Relaxed point defects in MgCd3Se4 (Pmn21)

Each is one defect in a periodic cell, named by the atoms that it adds and removes. Nearby atoms may have rearranged, and its site needn't be the most stable one. Unless it was free, the lattice is the bulk crystal's, which may come from another functional.

Cd in place of one Se atom (Cd19Mg6Se23, charge +4), relaxed in r2SCAN+rVV10:
48
Lattice="0 7.4201 -6.9893 8.5714 0 -6.9893 -8.5714 -7.4201 -6.9893" pbc="T T T"
Se -0.013 -1.244 -18.16
Cd -0.015 1.354 -17.43
Mg 0.035 -1.291 -15.287
Se -4.306 1.27 -14.984
Se 4.27 1.342 -14.974
Se -2.127 -2.474 -14.863
Se 2.215 -2.487 -14.947
Se 0.001 1.19 -14.787
Se -0.002 -6.282 -14.652
Se 6.483 4.96 -14.749
Cd -4.285 -1.206 -14.116
Cd -2.151 -4.943 -14.039
Cd -2.172 2.399 -14.049
Cd 2.113 2.487 -14.043
Se -4.264 -1.129 -11.454
Se -2.239 -5.103 -11.39
Se 2.192 -5.035 -11.393
Se 4.35 -1.099 -11.445
Se 2.272 2.475 -11.408
Se -2.316 2.559 -11.409
Se 4.258 6.165 -11.394
Se 6.452 2.337 -11.348
Cd -6.342 -2.566 -10.638
Mg -4.338 -6.3 -10.528
Mg -4.296 1.204 -10.501
Mg 4.326 1.262 -10.488
Cd -0.03 2.016 -10.47
Cd 6.32 4.815 -10.53
Cd -2.78 -2.861 -10.369
Cd 2.763 -2.78 -10.423
Cd 2.273 4.897 -10.301
Cd -0.05 -1.184 -9.254
Se 4.287 1.23 -7.977
Se 1.979 -2.342 -7.902
Se -0.006 1.133 -7.918
Se -2.006 -2.373 -7.84
Se 2.05 4.943 -7.701
Cd -6.432 -4.94 -7.056
Cd -4.338 -1.106 -7.097
Cd 4.328 -1.179 -7.009
Cd -2.199 2.487 -6.951
Cd 2.245 2.454 -6.959
Mg -0.018 6.161 -6.807
Mg 0.001 -1.142 -6.457
Se 2.162 2.345 -4.358
Se 0.069 -1.272 -4.052
Cd -2.19 -2.4 -3.387
Cd 0.021 1.273 -3.273

Cd in place of one Se atom (Cd19Mg6Se23, charge -2), relaxed in r2SCAN+rVV10:
48
Lattice="0 7.4201 -6.9893 8.5714 0 -6.9893 -8.5714 -7.4201 -6.9893" pbc="T T T"
Se -0.087 -1.084 -18.414
Cd -0.141 1.392 -17.139
Se -4.167 1.147 -15.066
Se 4.206 1.228 -15.029
Se 2.1 -2.537 -14.948
Se 0.113 -6.208 -14.803
Se -2.079 -2.519 -14.764
Se 6.441 4.988 -14.849
Se -0.034 1.01 -14.468
Cd -4.269 -1.244 -13.962
Cd -2.066 -5.039 -13.907
Cd 2.124 2.444 -13.927
Cd -2.167 2.461 -13.941
Mg 0.072 -1.448 -13.819
Se 4.372 -1.037 -11.412
Se 6.356 2.524 -11.39
Se -2.442 -4.918 -11.319
Cd 1.567 -4.403 -11.295
Se 0.243 -1.67 -11.283
Se -4.309 -0.918 -11.336
Se -2.075 2.374 -11.294
Se 2.195 2.388 -11.25
Se 4.275 6.225 -11.214
Mg -4.483 1.654 -10.674
Mg -4.489 -6.144 -10.582
Cd -2.192 -2.396 -10.558
Cd -6.469 -2.289 -10.57
Cd 0.07 0.899 -10.642
Mg 4.341 1.28 -10.453
Cd 2.099 4.908 -10.47
Cd 6.494 4.983 -10.418
Cd 3.42 -3.086 -9.821
Se -2.138 -2.471 -7.86
Se -0.058 1.153 -7.933
Se 4.292 1.232 -7.895
Se 2.063 4.973 -7.805
Se 2.061 -2.403 -7.565
Cd -4.372 -1.234 -7.058
Cd -2.226 2.438 -7.08
Mg -0.094 -1.214 -6.981
Cd 2.083 2.429 -7.027
Mg -0.039 6.231 -6.989
Cd 4.286 -1.217 -6.848
Cd -6.075 -5.016 -6.731
Se 0.013 -1.201 -4.42
Se 2.033 2.549 -4.383
Cd -2.13 -2.484 -3.577
Cd -0.097 1.266 -3.428

Cd in place of one Se atom (Cd19Mg6Se23, charge -4), relaxed in r2SCAN+rVV10:
48
Lattice="0 7.4201 -6.9893 8.5714 0 -6.9893 -8.5714 -7.4201 -6.9893" pbc="T T T"
Se 0.051 -1.19 -18.472
Cd 0.448 1.24 -17.022
Se 2.09 -2.487 -14.866
Se 4.111 1.544 -14.911
Se -0.062 -6.261 -14.839
Se -2.118 -2.757 -14.785
Cd -0.981 0.643 -14.841
Se -4.207 1.321 -14.822
Se 6.512 5.022 -14.779
Cd 1.345 2.296 -14.455
Cd -4.093 -1.158 -13.981
Cd -2.277 -5.163 -13.791
Mg -0.032 -1.611 -13.755
Cd 0.095 1.034 -12.179
Se 2.291 2.495 -11.454
Se 2.379 -4.963 -11.438
Se 6.425 2.476 -11.393
Se -4.206 -1.192 -11.301
Se 4.287 -1.116 -11.283
Se -2.061 -5.132 -11.201
Se 0.014 -1.565 -11.204
Se -2.085 2.485 -11.156
Se 4.339 6.244 -11.238
Cd -6.428 -2.432 -10.542
Mg 4.274 1.335 -10.496
Mg -4.192 -6.205 -10.353
Mg -4.155 1.26 -10.437
Cd 2.172 4.844 -10.437
Cd 6.541 4.979 -10.44
Cd -2.193 -2.666 -10.294
Cd 2.257 -2.556 -10.306
Se 0.072 1.273 -8.055
Se 4.195 1.182 -7.937
Se 2.212 5.012 -7.77
Se 2.076 -2.416 -7.694
Se -2.283 -1.922 -7.748
Cd -6.425 -5.021 -7.07
Mg 0.024 -1.023 -7.051
Cd -2.093 2.385 -7.143
Cd 2.068 2.468 -6.952
Mg 0.078 6.169 -7.02
Cd -1.744 -4.389 -6.917
Cd 4.285 -1.272 -6.906
Cd -4.578 -0.871 -6.941
Se 0.062 -1.22 -4.443
Se 2.278 2.43 -4.286
Cd -2.113 -2.437 -3.474
Cd 0.008 1.254 -3.51

Cd in place of one Se atom (Cd19Mg6Se23, charge +1, atomic moments summing to 0.5 μB), loosely relaxed in r2SCAN+rVV10:
48
Lattice="0 7.4201 -6.9893 8.5714 0 -6.9893 -8.5714 -7.4201 -6.9893" pbc="T T T"
Se -0.036 -1.217 -18.114
Cd 0.031 1.441 -17.384
Mg -0.053 -1.252 -15.384
Se -4.306 1.291 -14.86
Se 4.307 1.258 -14.935
Se -2.162 -2.48 -14.765
Se 0.01 -6.305 -14.738
Se 2.075 -2.433 -14.733
Se -0.013 1.172 -14.708
Se 6.472 5.001 -14.736
Cd -2.161 -5.026 -13.983
Cd -4.354 -1.193 -13.986
Cd 2.187 2.474 -13.991
Cd -2.17 2.517 -13.907
Cd -0.104 -1.324 -11.873
Se 4.435 -1.209 -11.357
Se 2.32 2.495 -11.352
Se -2.237 -5.065 -11.336
Se 2.2 -4.772 -11.262
Se -4.382 -1.083 -11.341
Se -2.036 2.326 -11.267
Se 6.453 2.405 -11.331
Se 4.221 6.255 -11.312
Cd -2.279 -2.526 -10.599
Cd 0.262 1.149 -10.451
Mg 4.358 1.207 -10.518
Mg -4.267 1.326 -10.492
Cd 6.229 4.85 -10.454
Mg -4.311 -6.207 -10.414
Cd -6.34 -2.557 -10.433
Cd 2.229 -2.215 -10.422
Cd 2.103 4.957 -10.407
Se 4.262 1.232 -7.963
Se -2.094 -2.463 -7.923
Se 2.052 -2.436 -7.82
Se 0.016 1.161 -7.831
Se 2.025 4.973 -7.754
Cd -4.235 -1.211 -7.021
Mg -0.044 -1.243 -6.984
Cd 4.24 -1.216 -6.969
Cd -2.12 2.475 -6.994
Cd 2.155 2.455 -6.958
Cd -6.471 -4.953 -6.916
Mg -0.03 6.159 -6.794
Se -0.004 -1.265 -4.43
Se 2.194 2.406 -4.31
Cd -2.051 -2.573 -3.412
Cd 0.026 1.172 -3.414

Cd in place of one Se atom (Cd19Mg6Se23, charge -3, atomic moments summing to 0.5 μB), relaxed in r2SCAN+rVV10:
48
Lattice="0 7.4201 -6.9893 8.5714 0 -6.9893 -8.5714 -7.4201 -6.9893" pbc="T T T"
Se 0.054 -1.176 -18.447
Cd 0.329 1.307 -17.076
Se 2.112 -2.508 -14.865
Se 3.998 1.473 -14.866
Se 0.061 -6.257 -14.825
Se -2.142 -2.761 -14.822
Cd -0.872 0.621 -14.777
Se -3.954 1.322 -14.824
Se 6.511 5.016 -14.725
Cd 1.284 2.485 -14.484
Cd -4.133 -1.184 -14.001
Cd -2.208 -5.196 -13.874
Mg -0.052 -1.719 -13.767
Cd -1.671 3.037 -13.686
Cd -0.027 1.088 -12.054
Se 2.244 2.448 -11.53
Se 2.328 -4.963 -11.441
Se 6.402 2.442 -11.374
Se -2.068 -5.096 -11.263
Se -4.232 -1.173 -11.322
Se 4.312 -1.125 -11.302
Se 0.044 -1.515 -11.236
Se 4.314 6.225 -11.211
Se -2.171 2.516 -11.035
Cd -6.431 -2.453 -10.544
Mg 4.234 1.314 -10.506
Cd 2.128 4.806 -10.484
Cd 6.539 4.955 -10.483
Mg -4.171 -6.204 -10.372
Cd -2.195 -2.617 -10.388
Mg -4.253 1.25 -10.397
Cd 2.285 -2.541 -10.341
Se 0.005 1.316 -8.059
Se 4.192 1.2 -7.943
Se -2.215 -2.044 -7.794
Se 2.198 4.995 -7.815
Se 2.096 -2.327 -7.734
Cd -6.239 -5.036 -7.089
Mg 0.023 -0.98 -7.069
Cd -2.188 2.37 -7.11
Cd -4.484 -0.972 -6.966
Cd 2.046 2.458 -6.953
Mg 0.091 6.166 -7.002
Cd 4.308 -1.233 -6.874
Se 0.047 -1.225 -4.468
Se 2.283 2.412 -4.284
Cd 0.011 1.243 -3.496
Cd -2.104 -2.378 -3.4

One interstitial Mg atom (Cd36Mg13Se48, charge +2), relaxed in r2SCAN+rVV10:
97
Lattice="8.5714 7.4201 -6.9893 -8.5714 7.4201 -6.9893 0 14.8401 6.9893" pbc="T T T"
Se -0.003 13.606 -11.398
Cd -2.145 12.343 -10.506
Cd 2.139 12.343 -10.506
Cd -0.004 16.08 -10.467
Se -0.002 8.548 -7.92
Se -4.277 8.698 -7.932
Se 4.272 8.697 -7.931
Se -2.072 12.424 -7.859
Se 2.067 12.422 -7.859
Se -0.002 23.641 -7.927
Se -1.995 19.764 -7.755
Se 1.995 19.771 -7.761
Se -0.005 16.157 -7.75
Cd -2.436 17.171 -7.189
Cd 2.423 17.18 -7.194
Mg -0.001 21.305 -7.143
Cd -6.444 9.86 -6.96
Cd -2.103 9.908 -7.046
Cd 2.098 9.906 -7.043
Cd 6.438 9.861 -6.957
Cd -4.309 13.493 -6.968
Cd 4.303 13.493 -6.967
Mg -0.001 13.653 -7.014
Mg -0.003 28.435 -6.972
Mg -0.009 18.499 -5.841
Se -0.004 20.885 -4.569
Se -0.003 13.543 -4.466
Se -2.072 17.36 -4.473
Se 2.062 17.359 -4.475
Se -4.288 6.203 -4.366
Se -0.005 6.167 -4.45
Se 4.28 6.203 -4.363
Se -2.177 9.848 -4.402
Se 2.169 9.847 -4.399
Se -6.344 17.307 -4.367
Se 6.336 17.307 -4.369
Se -4.322 21.119 -4.377
Se 4.312 21.118 -4.376
Se -2.206 24.675 -4.384
Se 2.198 24.674 -4.384
Se -6.376 9.869 -4.296
Se 6.368 9.869 -4.294
Se -4.289 13.675 -4.329
Se 4.283 13.671 -4.327
Mg -4.257 8.622 -3.597
Mg 4.25 8.622 -3.592
Mg -4.244 16.106 -3.571
Mg 4.236 16.104 -3.574
Cd -0.004 23.512 -3.559
Cd -2.137 4.942 -3.491
Cd 2.128 4.942 -3.49
Cd -0.005 8.634 -3.507
Cd -2.16 12.322 -3.52
Cd 2.152 12.322 -3.52
Cd -6.437 12.376 -3.478
Cd 6.433 12.375 -3.474
Cd -6.456 19.802 -3.499
Cd 6.446 19.802 -3.498
Mg -4.308 23.52 -3.491
Mg 4.302 23.519 -3.491
Cd -0.002 15.93 -3.425
Cd -2.242 19.873 -3.436
Cd 2.232 19.868 -3.432
Se -4.107 8.524 -1.034
Se 4.093 8.524 -1.032
Se -4.28 16.08 -1.019
Se 4.275 16.077 -1.02
Se -0.003 8.567 -0.86
Se -2.125 12.405 -0.877
Se 2.123 12.406 -0.876
Se -6.466 19.866 -0.862
Se 6.46 19.865 -0.86
Se -0.003 1.151 -0.831
Se -2.069 4.929 -0.841
Se 2.063 4.928 -0.84
Se -0.001 16.009 -0.83
Se -2.097 19.796 -0.84
Se 2.092 19.793 -0.836
Mg -0.003 6.161 0.009
Cd -2.091 9.922 -0.014
Cd 2.08 9.925 -0.009
Cd -4.315 13.625 -0.025
Mg -0.001 13.58 -0.034
Cd 4.316 13.622 -0.026
Cd -2.165 17.291 0.014
Cd 2.163 17.287 0.018
Cd -6.361 17.379 -0.036
Cd 6.357 17.378 -0.036
Mg -0.002 21.008 -0.008
Cd -4.273 21.07 -0.014
Cd 4.267 21.069 -0.011
Se -0.004 13.595 2.517
Se -0.003 6.185 2.58
Se -2.184 17.281 2.647
Se 2.176 17.28 2.651
Cd -0.005 8.692 3.404
Cd -0.005 16.051 3.514

One interstitial Cd atom (Cd37Mg12Se48, charge +2), relaxed in r2SCAN+rVV10:
97
Lattice="8.5714 7.4201 -6.9893 -8.5714 7.4201 -6.9893 0 14.8401 6.9893" pbc="T T T"
Se -0.023 13.566 -11.469
Cd -2.172 12.394 -10.46
Cd 2.136 12.434 -10.515
Cd -0.005 16.045 -10.513
Se -4.285 8.721 -7.958
Se 4.265 16.114 -7.956
Se 4.284 8.672 -7.941
Se 2.092 12.364 -7.892
Se -4.325 16.046 -7.944
Se 0.014 16.029 -7.866
Se -2.264 19.7 -7.919
Se -0.001 8.59 -7.82
Se -2.095 12.418 -7.827
Se 2.086 19.914 -7.778
Se 0.074 23.385 -7.787
Mg -0.244 20.879 -7.14
Cd -6.44 9.894 -6.967
Cd -2.143 9.92 -6.997
Cd 2.149 9.888 -6.978
Cd 6.42 9.921 -7.004
Cd -4.309 13.592 -6.974
Mg 0.021 13.609 -7.042
Cd 4.253 13.63 -7.03
Cd -2.176 17.216 -7.005
Cd 2.135 17.334 -7.005
Mg -0.052 28.493 -7.027
Cd 2.131 22.257 -5.869
Se -0.004 6.165 -4.458
Se 0.015 13.58 -4.491
Se 0.03 21.033 -4.523
Se -4.278 6.229 -4.378
Se 4.269 6.246 -4.351
Se -2.195 9.821 -4.362
Se 6.372 9.824 -4.368
Se 4.258 13.67 -4.387
Se -2.192 17.26 -4.355
Se 2.187 17.257 -4.367
Se -4.277 21.134 -4.393
Se 4.23 21.109 -4.421
Se 2.167 24.639 -4.42
Se -2.215 24.74 -4.367
Se -6.387 9.873 -4.318
Se 2.183 9.862 -4.346
Se -4.286 13.667 -4.316
Se -6.379 17.305 -4.319
Se 6.389 17.271 -4.341
Cd -2.123 12.331 -3.606
Cd 6.376 12.329 -3.581
Cd -6.446 19.841 -3.608
Cd -2.128 4.966 -3.474
Cd 2.131 4.952 -3.484
Mg -4.295 8.648 -3.522
Cd 0.002 8.629 -3.502
Mg 4.271 8.653 -3.511
Cd -6.43 12.375 -3.497
Cd 2.14 12.358 -3.505
Cd -0.003 16.025 -3.518
Mg -4.296 16.078 -3.497
Mg 4.286 16.062 -3.523
Cd -2.236 19.742 -3.531
Cd 6.486 19.757 -3.519
Mg -4.304 23.535 -3.517
Mg 4.339 23.537 -3.472
Cd 2.125 19.689 -3.439
Cd -0.111 23.519 -3.426
Se 4.305 16.115 -0.973
Se -0.014 1.209 -0.862
Se 0.026 8.557 -0.854
Se -1.953 12.278 -0.943
Se 2.078 12.377 -0.859
Se -0.009 16.031 -0.877
Se -4.336 16.073 -0.898
Se -2.09 19.813 -0.903
Se 6.465 19.81 -0.89
Se -6.471 20.014 -0.948
Se -2.108 5.002 -0.839
Se 2.083 4.961 -0.839
Se 2.1 19.836 -0.841
Cd -4.039 13.494 -0.161
Cd -6.423 17.603 -0.149
Mg 0.004 6.163 0.011
Cd -2.12 9.797 0
Cd 2.139 9.885 0.008
Mg 0.026 13.628 -0.046
Cd 4.226 13.652 -0.045
Cd -2.135 17.324 -0.005
Cd 2.145 17.322 -0.02
Cd 6.451 17.313 -0.014
Mg -0.01 21.015 -0.014
Cd -4.219 21.112 -0.025
Cd 4.298 21.053 0.005
Se -0.039 13.648 2.502
Se -0.017 6.158 2.58
Se -2.19 17.314 2.63
Se 2.184 17.3 2.622
Cd 0.019 8.63 3.484
Cd 0.004 16.111 3.492

One Mg vacancy (Cd36Mg11Se48, charge -2), relaxed in r2SCAN+rVV10:
95
Lattice="8.5714 7.4201 -6.9893 -8.5714 7.4201 -6.9893 0 14.8401 6.9893" pbc="T T T"
Se -0.011 13.573 -11.429
Cd -2.171 12.37 -10.476
Cd 2.149 12.375 -10.47
Cd -0.015 16.078 -10.511
Se -4.313 8.664 -7.931
Se 4.29 8.671 -7.932
Se -4.331 16.059 -7.926
Se 4.278 16.072 -7.922
Se 2.08 19.805 -7.854
Se -0.012 23.422 -7.864
Se -0.009 8.583 -7.845
Se -2.12 12.395 -7.829
Se 2.089 12.4 -7.823
Se -0.021 16.006 -7.845
Se -2.113 19.798 -7.849
Cd -2.162 9.886 -6.985
Cd 2.14 9.892 -6.983
Cd -6.451 10.013 -7.024
Cd 6.426 10.019 -7.017
Cd -4.43 13.525 -7.05
Cd 4.387 13.547 -7.027
Mg -0.019 13.592 -7.001
Cd -2.194 17.287 -7.016
Cd 2.14 17.3 -7.01
Mg -0.017 21.005 -7.03
Mg -0.01 28.445 -7.001
Se -0.017 21.002 -4.46
Se -0.016 6.16 -4.443
Se -4.314 13.646 -4.365
Se -0.02 13.568 -4.437
Se -6.414 17.272 -4.369
Se 6.378 17.276 -4.356
Se -4.309 21.089 -4.35
Se -4.27 6.232 -4.328
Se 4.248 6.231 -4.335
Se -2.189 9.84 -4.341
Se 2.156 9.839 -4.337
Se -6.385 9.862 -4.347
Se 6.354 9.861 -4.34
Se 4.276 13.651 -4.345
Se -2.212 17.275 -4.35
Se 2.173 17.278 -4.344
Se 4.275 21.095 -4.35
Se -2.207 24.696 -4.348
Se 2.182 24.701 -4.347
Cd -6.554 12.417 -3.557
Cd 6.523 12.416 -3.551
Mg -4.303 8.659 -3.491
Mg 4.27 8.656 -3.491
Cd -2.191 12.349 -3.498
Cd 2.148 12.35 -3.498
Cd -0.021 16.048 -3.507
Mg -4.326 16.058 -3.544
Mg 4.287 16.065 -3.53
Cd -6.449 19.754 -3.512
Cd -2.166 19.78 -3.506
Cd 2.132 19.785 -3.505
Cd 6.416 19.763 -3.508
Mg -4.312 23.502 -3.496
Cd -0.011 23.474 -3.499
Mg 4.288 23.508 -3.496
Cd -0.018 8.609 -3.353
Cd -2.126 4.965 -3.316
Cd 2.102 4.955 -3.347
Se -4.293 16.086 -0.968
Se 4.265 16.083 -0.959
Se -0.018 16.008 -0.851
Se -6.483 19.81 -0.85
Se -2.104 19.813 -0.86
Se 2.081 19.814 -0.857
Se -0.016 1.172 -0.828
Se 1.88 5.071 -0.764
Se -0.025 8.345 -0.77
Se -2.111 12.373 -0.843
Se 2.075 12.369 -0.842
Se 6.462 19.81 -0.848
Se -1.917 5.079 -0.744
Cd -2.043 9.811 -0.053
Cd 1.989 9.804 -0.071
Cd -4.301 13.601 -0.022
Mg -0.018 13.583 -0.02
Cd 4.268 13.594 -0.021
Cd -6.448 17.297 -0.015
Cd -2.16 17.314 0.018
Cd 2.126 17.311 0.012
Cd 6.424 17.297 -0.016
Cd -4.293 21.042 0.019
Mg -0.013 21.015 0.016
Cd 4.273 21.047 0.012
Se -0.015 6.153 2.312
Se -0.016 13.599 2.545
Se -2.201 17.312 2.66
Se 2.174 17.298 2.652
Cd -0.014 8.498 3.421
Cd -0.017 16.073 3.52

One Cd vacancy (Cd35Mg12Se48, charge -2), relaxed in r2SCAN+rVV10:
95
Lattice="8.5714 7.4201 -6.9893 -8.5714 7.4201 -6.9893 0 14.8401 6.9893" pbc="T T T"
Se -0.029 13.567 -11.427
Cd -2.161 12.355 -10.453
Cd 2.133 12.371 -10.503
Cd 0.11 16.099 -10.535
Se 4.275 16.063 -7.953
Se 4.304 8.67 -7.92
Se -4.516 8.773 -7.869
Se -4.3 16.052 -7.927
Se 2.087 19.79 -7.858
Se -0.028 8.584 -7.823
Se -2.136 12.369 -7.81
Se 2.082 12.378 -7.836
Se -0.014 15.98 -7.848
Se -2.109 19.796 -7.842
Se -0.009 23.409 -7.833
Cd -2.301 9.807 -7.058
Cd 6.578 9.785 -7.01
Cd 2.135 9.865 -6.99
Cd -4.444 13.515 -7.05
Mg -0.038 13.564 -7.01
Cd 4.299 13.584 -7.007
Cd -2.153 17.277 -7.001
Cd 2.127 17.283 -7.018
Mg -0.002 20.988 -7.008
Mg 0.006 28.528 -7.016
Se -6.378 9.819 -4.578
Se 0.007 6.13 -4.442
Se -2.217 9.83 -4.361
Se -4.324 13.646 -4.36
Se -0.018 13.562 -4.442
Se 2.181 17.263 -4.352
Se -0.015 20.987 -4.445
Se -4.283 6.226 -4.348
Se 4.251 6.213 -4.335
Se 2.174 9.835 -4.329
Se 6.381 9.822 -4.332
Se 4.28 13.649 -4.342
Se -6.392 17.279 -4.337
Se -2.211 17.271 -4.34
Se 6.377 17.272 -4.34
Se -4.301 21.09 -4.331
Se 4.284 21.07 -4.343
Se -2.22 24.675 -4.323
Se 2.184 24.676 -4.33
Mg -4.387 8.682 -3.557
Cd -6.42 12.18 -3.559
Cd -2.152 4.931 -3.471
Cd -0.041 8.606 -3.502
Mg 4.286 8.631 -3.501
Cd -2.197 12.331 -3.532
Cd 2.133 12.346 -3.496
Cd 6.442 12.326 -3.523
Mg -4.305 16.038 -3.51
Cd -0.016 16.039 -3.507
Mg 4.28 16.063 -3.51
Cd -6.447 19.787 -3.467
Cd -2.17 19.777 -3.472
Cd 2.136 19.768 -3.494
Cd 6.443 19.781 -3.481
Cd -0.021 23.468 -3.48
Mg 4.295 23.489 -3.487
Mg -4.32 23.498 -3.378
Cd 2.125 4.918 -3.33
Se 4.275 16.082 -0.954
Se -2.099 12.372 -0.86
Se -0.007 15.996 -0.859
Se -4.286 16.07 -0.943
Se 2.091 19.799 -0.852
Se -2.09 4.927 -0.822
Se -0.012 8.546 -0.842
Se 2.082 12.38 -0.839
Se -6.48 19.801 -0.824
Se -2.118 19.801 -0.828
Se 6.486 19.805 -0.834
Se 0.218 1.246 -0.733
Se 2.065 4.712 -0.75
Mg 0.085 6.084 -0.043
Cd -2.152 9.859 -0.012
Cd 2.127 9.857 -0.007
Cd -4.299 13.586 -0.011
Mg -0.015 13.589 0.004
Cd 4.278 13.61 0.013
Cd -6.434 17.307 0.005
Cd -2.144 17.302 0.031
Cd 2.13 17.3 0.041
Cd 6.423 17.303 0.021
Mg -0.013 21.005 -0.007
Cd 4.288 21.033 0.008
Cd -4.298 21.172 -0.044
Se 0.017 6.137 2.544
Se -0.006 13.608 2.556
Se -2.167 17.249 2.674
Se 2.176 17.27 2.655
Cd -0.003 8.593 3.484
Cd 0.018 16.056 3.687
